Relaxed crystal structures

PaGeAs (I4/mmm), relaxed in r2SCAN:
{"group": "I4/mmm", "cell": {"a": 3.999, "c": 16.296}, "sites": [["Pa", "4e", 0, 0, 0.139], ["Ge", "4c", 0, 0.5, 0], ["As", "4e", 0, 0, 0.319]]}
